Relaxed structures from a DFT study of W on Rh's site at the 1/2⟨110⟩ edge dislocation in Rh (Fm-3m)

They can include metastable forms and reference structures, such as a clean host or a free molecule. Learned potentials proposed many of the starting structures, and made any amorphous part.

The defect in the dipole's cell (Rh743W), relaxed in PBEsol with the first 500 atoms held:
744
Lattice="41.6992 0 0 0.0692 26.1953 2.3156 0 0 9.2623" pbc="T T T"
Rh 16.78 1.034 0.742
Rh 36.153 1.019 0.745
Rh 14 1.176 0.719
Rh 38.925 1.153 0.724
Rh 0.006 1.285 0.7
Rh 11.214 1.309 0.691
Rh 2.791 1.379 0.671
Rh 5.601 1.407 0.656
Rh 8.422 1.389 0.664
Rh 30.493 7.317 0.715
Rh 33.156 7.396 0.716
Rh 35.806 7.503 0.72
Rh 38.43 7.634 0.739
Rh 25.084 0.738 0.801
Rh 27.861 0.737 0.801
Rh 22.314 0.795 0.788
Rh 30.628 0.792 0.788
Rh 19.55 0.901 0.766
Rh 33.389 0.894 0.767
Rh 14.578 7.658 0.751
Rh 12.017 7.824 0.811
Rh 41.007 7.792 0.788
Rh 1.848 7.905 0.868
Rh 4.384 7.889 0.949
Rh 9.481 7.899 0.9
Rh 6.939 7.875 0.963
Rh 7.033 3.547 1.344
Rh 12.718 3.399 1.441
Rh 1.308 3.503 1.411
Rh 9.903 3.521 1.391
Rh 4.162 3.551 1.354
Rh 23.738 2.932 1.529
Rh 26.478 2.904 1.532
Rh 29.216 2.93 1.529
Rh 20.998 3.008 1.517
Rh 31.953 3.004 1.519
Rh 18.252 3.119 1.499
Rh 34.696 3.109 1.502
Rh 37.447 3.234 1.481
Rh 15.493 3.253 1.474
Rh 40.213 3.371 1.452
Rh 31.776 9.541 1.483
Rh 34.407 9.638 1.492
Rh 37.022 9.764 1.509
Rh 13.395 9.936 1.548
Rh 39.62 9.91 1.537
Rh 34.248 16.243 1.51
Rh 36.844 16.389 1.54
Rh 0.509 10.043 1.577
Rh 3.093 10.103 1.615
Rh 5.663 10.103 1.632
Rh 8.229 10.099 1.623
Rh 10.809 10.058 1.59
Rh 39.457 16.518 1.558
Rh 0.388 16.619 1.567
Rh 10.941 16.633 1.568
Rh 3.026 16.684 1.574
Rh 5.665 16.708 1.577
Rh 8.304 16.691 1.575
Rh 5.607 5.671 1.94
Rh 2.731 5.662 2.002
Rh 8.459 5.662 1.965
Rh 11.401 5.601 2.108
Rh 16.992 5.339 2.244
Rh 35.967 5.327 2.25
Rh 14.24 5.472 2.208
Rh 38.702 5.452 2.223
Rh 41.498 5.583 2.156
Rh 7.062 25.436 2.25
Rh 22.426 5.138 2.272
Rh 25.132 5.09 2.277
Rh 27.836 5.09 2.277
Rh 30.541 5.136 2.273
Rh 19.714 5.225 2.262
Rh 33.25 5.219 2.264
Rh 33.052 11.78 2.257
Rh 35.662 11.901 2.276
Rh 38.263 12.043 2.299
Rh 12.157 12.201 2.336
Rh 40.862 12.181 2.328
Rh 35.438 18.519 2.309
Rh 38.056 18.652 2.33
Rh 1.667 18.846 2.336
Rh 40.704 18.763 2.335
Rh 4.334 18.893 2.336
Rh 7.002 18.897 2.336
Rh 9.669 18.858 2.336
Rh 34.92 25 2.33
Rh 37.693 25.135 2.309
Rh 15.367 25.154 2.306
Rh 12.598 25.284 2.283
Rh 40.458 25.262 2.287
Rh 1.52 25.368 2.266
Rh 4.286 25.429 2.251
Rh 9.834 25.385 2.261
Rh 1.765 12.274 2.36
Rh 4.365 12.309 2.383
Rh 6.959 12.308 2.386
Rh 9.555 12.281 2.368
Rh 29.353 24.784 2.384
Rh 32.139 24.871 2.355
Rh 15.391 1.105 3.046
Rh 37.538 1.086 3.05
Rh 12.607 1.247 3.021
Rh 40.314 1.221 3.028
Rh 1.398 1.339 3
Rh 4.191 1.401 2.976
Rh 7.014 1.404 2.972
Rh 9.82 1.358 2.991
Rh 29.16 7.291 3.031
Rh 31.826 7.352 3.031
Rh 34.484 7.447 3.033
Rh 15.878 7.583 3.05
Rh 37.122 7.566 3.042
Rh 34.305 14.039 3.05
Rh 26.473 0.73 3.118
Rh 20.932 0.843 3.093
Rh 23.698 0.76 3.112
Rh 29.246 0.758 3.112
Rh 32.009 0.839 3.093
Rh 18.166 0.966 3.069
Rh 34.77 0.955 3.071
Rh 13.291 7.742 3.093
Rh 39.725 7.71 3.074
Rh 0.58 7.864 3.14
Rh 36.904 14.182 3.078
Rh 39.507 14.319 3.099
Rh 0.423 14.427 3.116
Rh 10.9 14.44 3.12
Rh 3.044 14.491 3.131
Rh 5.663 14.512 3.139
Rh 8.281 14.496 3.134
Rh 36.52 20.767 3.131
Rh 39.245 20.887 3.111
Rh 0.26 20.987 3.099
Rh 11.084 21.003 3.098
Rh 2.967 21.057 3.092
Rh 5.671 21.086 3.089
Rh 8.376 21.067 3.091
Rh 3.115 7.908 3.229
Rh 10.748 7.88 3.169
Rh 33.753 20.635 3.176
Rh 5.66 7.875 3.282
Rh 8.213 7.888 3.255
Rh 2.727 3.541 3.696
Rh 5.598 3.55 3.658
Rh 8.47 3.543 3.677
Rh 11.318 3.47 3.736
Rh 25.108 2.911 3.847
Rh 27.847 2.91 3.847
Rh 22.369 2.965 3.84
Rh 30.584 2.962 3.841
Rh 19.627 3.06 3.824
Rh 33.324 3.054 3.827
Rh 16.875 3.184 3.803
Rh 36.07 3.17 3.808
Rh 14.108 3.325 3.774
Rh 38.828 3.302 3.783
Rh 41.604 3.441 3.75
Rh 33.093 9.586 3.803
Rh 35.717 9.698 3.815
Rh 38.323 9.835 3.837
Rh 35.545 16.317 3.842
Rh 1.567 23.199 3.843
Rh 9.782 23.215 3.841
Rh 4.304 23.256 3.836
Rh 7.043 23.263 3.835
Rh 12.102 10.006 3.884
Rh 40.914 9.983 3.872
Rh 1.802 10.084 3.913
Rh 4.38 10.106 3.942
Rh 6.945 10.101 3.946
Rh 9.517 10.087 3.924
Rh 38.149 16.457 3.866
Rh 40.77 16.573 3.879
Rh 1.706 16.656 3.886
Rh 4.346 16.701 3.892
Rh 6.985 16.704 3.892
Rh 9.623 16.667 3.887
Rh 32.239 22.713 3.938
Rh 35.018 22.852 3.903
Rh 37.778 22.985 3.877
Rh 12.524 23.124 3.856
Rh 40.526 23.104 3.858
Rh 9.921 5.642 4.338
Rh 4.181 5.672 4.271
Rh 7.027 5.668 4.258
Rh 1.252 5.631 4.398
Rh 15.623 5.404 4.545
Rh 12.839 5.542 4.488
Rh 40.089 5.519 4.515
Rh 23.779 5.109 4.591
Rh 26.484 5.084 4.593
Rh 29.188 5.107 4.591
Rh 21.071 5.178 4.583
Rh 31.895 5.173 4.585
Rh 18.355 5.279 4.57
Rh 34.607 5.27 4.573
Rh 37.33 5.388 4.554
Rh 34.359 11.836 4.581
Rh 36.964 11.971 4.602
Rh 39.562 12.115 4.629
Rh 34.145 18.441 4.602
Rh 36.742 18.589 4.638
Rh 39.378 18.711 4.65
Rh 16.755 25.083 4.633
Rh 36.308 25.068 4.635
Rh 13.981 25.221 4.61
Rh 39.076 25.2 4.614
Rh 0.14 25.319 4.592
Rh 11.216 25.34 4.587
Rh 2.901 25.405 4.573
Rh 5.673 25.44 4.565
Rh 8.449 25.417 4.569
Rh 0.464 12.235 4.659
Rh 10.856 12.248 4.668
Rh 3.066 12.298 4.689
Rh 5.662 12.311 4.703
Rh 8.256 12.3 4.695
Rh 0.334 18.808 4.651
Rh 11.001 18.823 4.651
Rh 3 18.874 4.652
Rh 5.669 18.9 4.652
Rh 8.336 18.883 4.652
Rh 30.748 24.82 4.686
Rh 33.53 24.933 4.658
Rh 0.006 1.285 5.331
Rh 11.214 1.309 5.322
Rh 2.791 1.379 5.302
Rh 5.601 1.407 5.287
Rh 8.422 1.389 5.295
Rh 30.493 7.317 5.347
Rh 33.156 7.396 5.347
Rh 25.084 0.738 5.432
Rh 27.861 0.737 5.432
Rh 22.314 0.795 5.419
Rh 30.628 0.792 5.419
Rh 19.55 0.901 5.397
Rh 33.389 0.894 5.398
Rh 16.78 1.034 5.373
Rh 36.153 1.019 5.376
Rh 14 1.176 5.35
Rh 38.925 1.153 5.355
Rh 35.806 7.503 5.351
Rh 38.43 7.634 5.37
Rh 14.578 7.658 5.382
Rh 12.017 7.824 5.443
Rh 41.007 7.792 5.419
Rh 35.604 14.11 5.38
Rh 38.204 14.253 5.405
Rh 40.813 14.378 5.423
Rh 1.733 14.465 5.44
Rh 9.59 14.474 5.443
Rh 37.885 20.829 5.435
Rh 40.603 20.94 5.42
Rh 1.614 21.026 5.41
Rh 9.729 21.04 5.409
Rh 12.44 20.958 5.419
Rh 4.32 21.077 5.406
Rh 7.023 21.083 5.405
Rh 1.848 7.905 5.5
Rh 9.481 7.899 5.531
Rh 4.354 14.506 5.452
Rh 6.972 14.509 5.454
Rh 35.145 20.702 5.464
Rh 4.384 7.889 5.58
Rh 6.939 7.875 5.594
Rh 1.308 3.503 6.042
Rh 7.033 3.547 5.975
Rh 9.903 3.521 6.022
Rh 4.162 3.551 5.985
Rh 20.998 3.008 6.148
Rh 18.252 3.119 6.13
Rh 34.696 3.109 6.133
Rh 37.447 3.234 6.112
Rh 15.493 3.252 6.105
Rh 12.718 3.399 6.072
Rh 40.213 3.371 6.083
Rh 31.776 9.541 6.114
Rh 34.407 9.638 6.123
Rh 37.022 9.764 6.14
Rh 34.248 16.243 6.141
Rh 5.673 23.266 6.15
Rh 23.738 2.932 6.16
Rh 26.478 2.904 6.163
Rh 29.216 2.93 6.161
Rh 31.953 3.004 6.15
Rh 13.395 9.936 6.179
Rh 39.62 9.91 6.169
Rh 0.509 10.043 6.208
Rh 3.093 10.103 6.246
Rh 10.809 10.058 6.221
Rh 36.844 16.389 6.171
Rh 39.457 16.518 6.189
Rh 0.388 16.619 6.198
Rh 10.941 16.633 6.199
Rh 3.026 16.684 6.205
Rh 5.665 16.708 6.208
Rh 8.304 16.691 6.206
Rh 33.633 22.782 6.235
Rh 36.4 22.92 6.205
Rh 39.153 23.047 6.183
Rh 13.897 23.066 6.181
Rh 0.198 23.155 6.166
Rh 2.935 23.233 6.154
Rh 8.413 23.245 6.153
Rh 11.152 23.174 6.163
Rh 5.663 10.103 6.263
Rh 8.229 10.099 6.254
Rh 2.731 5.662 6.633
Rh 5.607 5.671 6.571
Rh 8.459 5.662 6.597
Rh 11.401 5.601 6.739
Rh 14.24 5.472 6.839
Rh 41.498 5.583 6.787
Rh 22.426 5.138 6.903
Rh 25.132 5.09 6.908
Rh 27.836 5.09 6.908
Rh 30.541 5.136 6.904
Rh 19.714 5.225 6.893
Rh 33.25 5.219 6.895
Rh 16.992 5.339 6.875
Rh 35.967 5.327 6.881
Rh 38.702 5.452 6.854
Rh 33.052 11.78 6.888
Rh 35.662 11.901 6.907
Rh 38.263 12.043 6.93
Rh 35.438 18.519 6.94
Rh 37.693 25.135 6.94
Rh 15.367 25.154 6.937
Rh 12.598 25.284 6.914
Rh 40.458 25.262 6.919
Rh 1.52 25.368 6.897
Rh 4.286 25.429 6.883
Rh 7.062 25.436 6.881
Rh 9.834 25.385 6.892
Rh 12.157 12.201 6.967
Rh 40.862 12.181 6.959
Rh 1.765 12.274 6.991
Rh 4.365 12.309 7.014
Rh 6.959 12.308 7.017
Rh 9.555 12.281 6.999
Rh 38.056 18.652 6.961
Rh 1.667 18.846 6.967
Rh 40.704 18.763 6.967
Rh 4.334 18.893 6.967
Rh 7.002 18.897 6.967
Rh 9.669 18.858 6.967
Rh 29.353 24.784 7.015
Rh 32.139 24.871 6.986
Rh 34.92 25 6.961
Rh 1.398 1.339 7.631
Rh 4.191 1.401 7.607
Rh 7.014 1.404 7.603
Rh 9.82 1.358 7.622
Rh 26.473 0.73 7.749
Rh 20.932 0.843 7.724
Rh 23.698 0.76 7.743
Rh 29.246 0.758 7.742
Rh 32.009 0.839 7.724
Rh 18.166 0.966 7.7
Rh 34.77 0.955 7.702
Rh 15.391 1.105 7.677
Rh 37.538 1.086 7.681
Rh 12.607 1.247 7.652
Rh 40.314 1.221 7.659
Rh 29.16 7.291 7.662
Rh 31.826 7.352 7.662
Rh 34.484 7.447 7.663
Rh 15.878 7.583 7.681
Rh 37.122 7.566 7.673
Rh 13.291 7.742 7.723
Rh 39.725 7.71 7.705
Rh 34.305 14.039 7.682
Rh 36.904 14.182 7.709
Rh 39.507 14.319 7.73
Rh 0.423 14.427 7.747
Rh 39.245 20.887 7.742
Rh 0.26 20.987 7.73
Rh 11.084 21.003 7.729
Rh 2.967 21.057 7.723
Rh 5.671 21.086 7.721
Rh 8.376 21.067 7.722
Rh 0.58 7.864 7.771
Rh 10.748 7.88 7.8
Rh 10.9 14.44 7.751
Rh 3.044 14.491 7.762
Rh 5.663 14.512 7.77
Rh 8.281 14.496 7.765
Rh 33.753 20.635 7.808
Rh 36.52 20.767 7.763
Rh 3.115 7.909 7.86
Rh 5.66 7.875 7.913
Rh 8.213 7.888 7.885
Rh 2.727 3.541 8.327
Rh 5.598 3.55 8.288
Rh 8.47 3.543 8.308
Rh 16.874 3.183 8.434
Rh 36.07 3.17 8.439
Rh 14.108 3.325 8.405
Rh 38.828 3.302 8.414
Rh 41.604 3.441 8.381
Rh 11.318 3.469 8.366
Rh 33.093 9.586 8.434
Rh 35.717 9.698 8.446
Rh 25.108 2.911 8.478
Rh 27.847 2.91 8.478
Rh 22.369 2.965 8.471
Rh 30.584 2.962 8.472
Rh 19.627 3.06 8.455
Rh 33.324 3.054 8.457
Rh 38.323 9.835 8.468
Rh 12.102 10.006 8.515
Rh 40.914 9.983 8.503
Rh 1.802 10.084 8.544
Rh 35.545 16.317 8.473
Rh 38.149 16.457 8.497
Rh 40.77 16.573 8.51
Rh 1.706 16.656 8.517
Rh 4.346 16.701 8.523
Rh 6.985 16.704 8.523
Rh 9.623 16.667 8.518
Rh 35.018 22.852 8.534
Rh 37.778 22.985 8.508
Rh 12.524 23.124 8.487
Rh 40.526 23.104 8.489
Rh 1.567 23.199 8.474
Rh 9.782 23.215 8.472
Rh 4.304 23.256 8.467
Rh 7.043 23.263 8.466
Rh 4.38 10.106 8.573
Rh 6.945 10.101 8.577
Rh 9.517 10.087 8.555
Rh 32.239 22.713 8.569
Rh 4.181 5.672 8.902
Rh 7.027 5.668 8.889
Rh 1.251 5.631 9.029
Rh 9.921 5.642 8.969
Rh 12.839 5.542 9.119
Rh 40.089 5.519 9.145
Rh 23.779 5.109 9.221
Rh 26.484 5.084 9.224
Rh 29.188 5.107 9.222
Rh 21.071 5.178 9.214
Rh 31.895 5.173 9.216
Rh 18.355 5.279 9.201
Rh 34.607 5.27 9.204
Rh 15.623 5.404 9.176
Rh 37.33 5.388 9.185
Rh 34.359 11.836 9.212
Rh 36.964 11.971 9.233
Rh 34.145 18.441 9.233
Rh 13.981 25.221 9.241
Rh 39.076 25.2 9.245
Rh 0.14 25.319 9.223
Rh 11.216 25.34 9.218
Rh 2.901 25.405 9.204
Rh 5.673 25.44 9.196
Rh 8.449 25.417 9.2
Rh 39.562 12.115 9.259
Rh 0.464 12.235 9.29
Rh 10.856 12.248 9.299
Rh 3.066 12.298 9.32
Rh 5.662 12.311 9.334
Rh 8.256 12.3 9.326
Rh 36.742 18.589 9.269
Rh 39.378 18.711 9.28
Rh 0.334 18.808 9.282
Rh 11.001 18.823 9.282
Rh 3 18.874 9.282
Rh 5.669 18.9 9.283
Rh 8.336 18.883 9.282
Rh 30.748 24.82 9.317
Rh 33.53 24.933 9.288
Rh 16.755 25.083 9.264
Rh 36.308 25.068 9.266
Rh 35.604 14.11 10.011
Rh 38.204 14.253 10.035
Rh 1.614 21.026 10.041
Rh 9.729 21.04 10.04
Rh 12.44 20.958 10.05
Rh 4.32 21.078 10.036
Rh 7.023 21.083 10.036
Rh 40.813 14.378 10.054
Rh 1.733 14.465 10.071
Rh 4.354 14.506 10.083
Rh 6.972 14.509 10.085
Rh 9.59 14.474 10.074
Rh 35.145 20.702 10.095
Rh 37.885 20.829 10.066
Rh 40.603 20.94 10.051
Rh 36.4 22.92 10.836
Rh 39.153 23.047 10.813
Rh 13.897 23.066 10.812
Rh 0.198 23.155 10.796
Rh 2.935 23.233 10.785
Rh 8.413 23.245 10.784
Rh 11.152 23.174 10.794
Rh 5.673 23.266 10.781
Rh 33.633 22.782 10.866
Rh 22.492 7.32 0.714
Rh 25.158 7.275 0.714
Rh 27.826 7.275 0.715
Rh 19.832 7.401 0.716
Rh 17.189 7.516 0.725
Rh 21.362 16.127 1.45
Rh 29.083 16.067 1.431
Rh 21.223 9.545 1.482
Rh 23.86 9.483 1.475
Rh 26.498 9.463 1.473
Rh 29.138 9.481 1.476
Rh 18.597 9.648 1.494
Rh 15.987 9.781 1.514
Rh 31.664 16.115 1.469
Rh 18.771 16.251 1.501
Rh 16.174 16.404 1.537
Rh 13.565 16.535 1.556
Rh 25.238 18.298 2.094
Rh 27.793 18.286 2.095
Rh 22.575 11.688 2.25
Rh 25.192 11.667 2.226
Rh 27.812 11.663 2.227
Rh 30.433 11.698 2.24
Rh 22.686 18.282 2.159
Rh 30.331 18.263 2.171
Rh 20.147 18.366 2.241
Rh 19.96 11.789 2.254
Rh 17.35 11.913 2.274
Rh 14.753 12.063 2.303
Rh 32.868 18.36 2.255
Rh 17.585 18.528 2.299
Rh 14.971 18.67 2.326
Rh 12.328 18.78 2.334
Rh 18.148 25.01 2.329
Rh 23.726 24.789 2.387
Rh 26.542 24.765 2.396
Rh 20.931 24.877 2.358
Rh 23.825 7.292 3.03
Rh 26.492 7.27 3.029
Rh 21.16 7.356 3.031
Rh 18.507 7.455 3.034
Rh 21.311 13.936 3.013
Rh 23.91 13.879 2.985
Rh 26.505 13.863 2.974
Rh 29.103 13.87 2.988
Rh 31.705 13.924 3.018
Rh 18.711 14.048 3.044
Rh 16.114 14.198 3.075
Rh 13.512 14.337 3.1
Rh 16.529 20.782 3.135
Rh 13.799 20.906 3.111
Rh 19.303 20.644 3.191
Rh 22.218 20.541 3.336
Rh 30.873 20.531 3.307
Rh 25.115 20.507 3.418
Rh 27.957 20.499 3.417
Rh 25.242 16.075 3.732
Rh 27.798 16.067 3.735
Rh 22.541 9.508 3.796
Rh 25.18 9.469 3.789
Rh 27.819 9.467 3.788
Rh 30.458 9.506 3.794
Rh 19.909 9.593 3.803
Rh 17.289 9.711 3.817
Rh 14.689 9.857 3.845
Rh 22.652 16.091 3.756
Rh 30.372 16.08 3.763
Rh 20.049 16.181 3.797
Rh 32.957 16.172 3.805
Rh 17.47 16.329 3.837
Rh 14.871 16.473 3.862
Rh 12.253 16.589 3.878
Rh 20.827 22.716 3.946
Rh 18.039 22.863 3.907
Rh 15.275 23.003 3.877
Rh 23.673 22.635 4.006
Rh 26.542 22.624 4.025
Rh 29.41 22.626 3.994
Rh 23.958 18.278 4.43
Rh 26.513 18.299 4.4
Rh 29.064 18.266 4.443
Rh 26.504 11.66 4.54
Rh 29.122 11.675 4.548
Rh 21.42 18.299 4.512
Rh 31.597 18.294 4.531
Rh 21.265 11.742 4.566
Rh 23.886 11.68 4.552
Rh 31.743 11.733 4.564
Rh 18.651 11.846 4.578
Rh 16.05 11.987 4.603
Rh 13.455 12.137 4.634
Rh 18.873 18.444 4.592
Rh 16.283 18.603 4.633
Rh 13.653 18.728 4.647
Rh 22.326 24.824 4.689
Rh 25.13 24.772 4.71
Rh 27.952 24.768 4.708
Rh 19.539 24.94 4.66
Rh 22.492 7.321 5.344
Rh 25.158 7.274 5.345
Rh 27.824 7.277 5.346
Rh 19.832 7.401 5.347
Rh 22.611 13.898 5.307
Rh 25.21 13.865 5.294
Rh 27.803 13.863 5.295
Rh 30.404 13.889 5.316
Rh 20.008 13.98 5.345
Rh 33.007 13.975 5.349
Rh 17.19 7.518 5.356
Rh 17.413 14.122 5.377
Rh 14.814 14.27 5.404
Rh 12.207 14.394 5.425
Rh 15.161 20.847 5.437
Rh 32.338 20.574 5.541
Rh 17.909 20.713 5.473
Rh 20.741 20.579 5.564
Rh 23.7 20.521 5.706
Rh 26.534 20.503 5.743
Rh 29.398 20.505 5.696
Rh 26.51 16.07 6.047
Rh 21.225 9.545 6.115
Rh 23.859 9.482 6.107
Rh 26.5 9.461 6.103
Rh 29.139 9.481 6.107
Rh 18.596 9.647 6.125
Rh 15.986 9.781 6.145
Rh 21.36 16.12 6.104
Rh 23.938 16.075 6.066
Rh 29.082 16.066 6.059
Rh 31.663 16.115 6.098
Rh 18.769 16.248 6.134
Rh 16.174 16.403 6.165
Rh 13.565 16.535 6.186
Rh 19.43 22.787 6.24
Rh 16.655 22.935 6.206
Rh 25.114 22.636 6.336
Rh 27.975 22.621 6.333
Rh 22.242 22.658 6.288
Rh 30.834 22.655 6.278
Rh 25.229 18.305 6.717
Rh 27.791 18.281 6.729
Rh 22.676 18.267 6.797
Rh 30.33 18.262 6.801
Rh 25.202 11.647 6.854
Rh 22.576 11.71 6.872
Rh 27.814 11.662 6.858
Rh 30.434 11.697 6.871
Rh 19.95 11.769 6.882
Rh 17.348 11.913 6.906
Rh 14.752 12.062 6.934
Rh 20.145 18.366 6.871
Rh 32.867 18.36 6.886
Rh 17.583 18.526 6.934
Rh 14.971 18.67 6.958
Rh 12.328 18.78 6.965
Rh 23.723 24.79 7.017
Rh 26.543 24.766 7.029
Rh 20.933 24.875 6.989
Rh 18.147 25.011 6.961
Rh 21.312 13.942 7.646
Rh 23.906 13.894 7.62
Rh 26.507 13.858 7.605
Rh 29.104 13.867 7.618
Rh 31.706 13.923 7.648
Rh 23.824 7.293 7.661
Rh 26.492 7.269 7.661
Rh 21.161 7.357 7.662
Rh 18.507 7.454 7.666
Rh 18.709 14.044 7.675
Rh 16.113 14.196 7.706
Rh 13.512 14.337 7.731
Rh 13.799 20.906 7.742
Rh 19.316 20.642 7.826
Rh 16.53 20.782 7.767
Rh 30.873 20.53 7.937
Rh 22.217 20.539 7.961
Rh 27.957 20.498 8.047
Rh 25.114 20.505 8.055
Rh 22.541 9.516 8.426
Rh 25.179 9.467 8.421
Rh 27.818 9.467 8.421
Rh 30.458 9.506 8.426
Rh 19.909 9.591 8.436
Rh 17.289 9.711 8.45
W 22.657 16.116 8.384
Rh 25.223 16.071 8.362
Rh 27.812 16.066 8.366
Rh 30.372 16.08 8.394
Rh 20.073 16.174 8.427
Rh 32.952 16.171 8.435
Rh 14.689 9.857 8.476
Rh 17.459 16.33 8.469
Rh 14.873 16.473 8.494
Rh 12.258 16.588 8.509
Rh 18.041 22.862 8.537
Rh 15.275 23.003 8.508
Rh 23.67 22.633 8.632
Rh 29.409 22.625 8.625
Rh 20.831 22.718 8.576
Rh 26.54 22.623 8.658
Rh 26.521 18.298 9.028
Rh 21.415 18.3 9.137
Rh 23.977 18.274 9.077
Rh 29.068 18.269 9.075
Rh 21.268 11.745 9.193
Rh 23.884 11.684 9.178
Rh 26.501 11.661 9.171
Rh 29.122 11.675 9.179
Rh 31.743 11.733 9.195
Rh 18.654 11.847 9.21
Rh 16.05 11.987 9.234
Rh 31.599 18.294 9.163
Rh 18.868 18.443 9.224
Rh 13.455 12.136 9.265
Rh 16.281 18.605 9.265
Rh 13.652 18.729 9.278
Rh 22.327 24.825 9.321
Rh 25.13 24.771 9.341
Rh 27.953 24.768 9.34
Rh 19.539 24.94 9.289
Rh 22.612 13.916 9.934
Rh 25.212 13.863 9.928
Rh 27.804 13.865 9.923
Rh 30.404 13.889 9.948
Rh 20.008 13.982 9.978
Rh 33.006 13.974 9.981
Rh 17.413 14.124 10.005
Rh 14.815 14.27 10.035
Rh 12.207 14.394 10.057
Rh 17.913 20.714 10.103
Rh 15.161 20.848 10.068
Rh 20.745 20.605 10.215
Rh 32.336 20.574 10.173
Rh 23.668 20.516 10.34
Rh 29.399 20.506 10.327
Rh 26.534 20.503 10.373
Rh 23.937 16.083 10.673
Rh 26.513 16.071 10.676
Rh 16.655 22.935 10.837
Rh 22.244 22.671 10.924
Rh 30.833 22.656 10.91
Rh 19.43 22.79 10.872
Rh 25.105 22.626 10.967
Rh 27.975 22.62 10.964
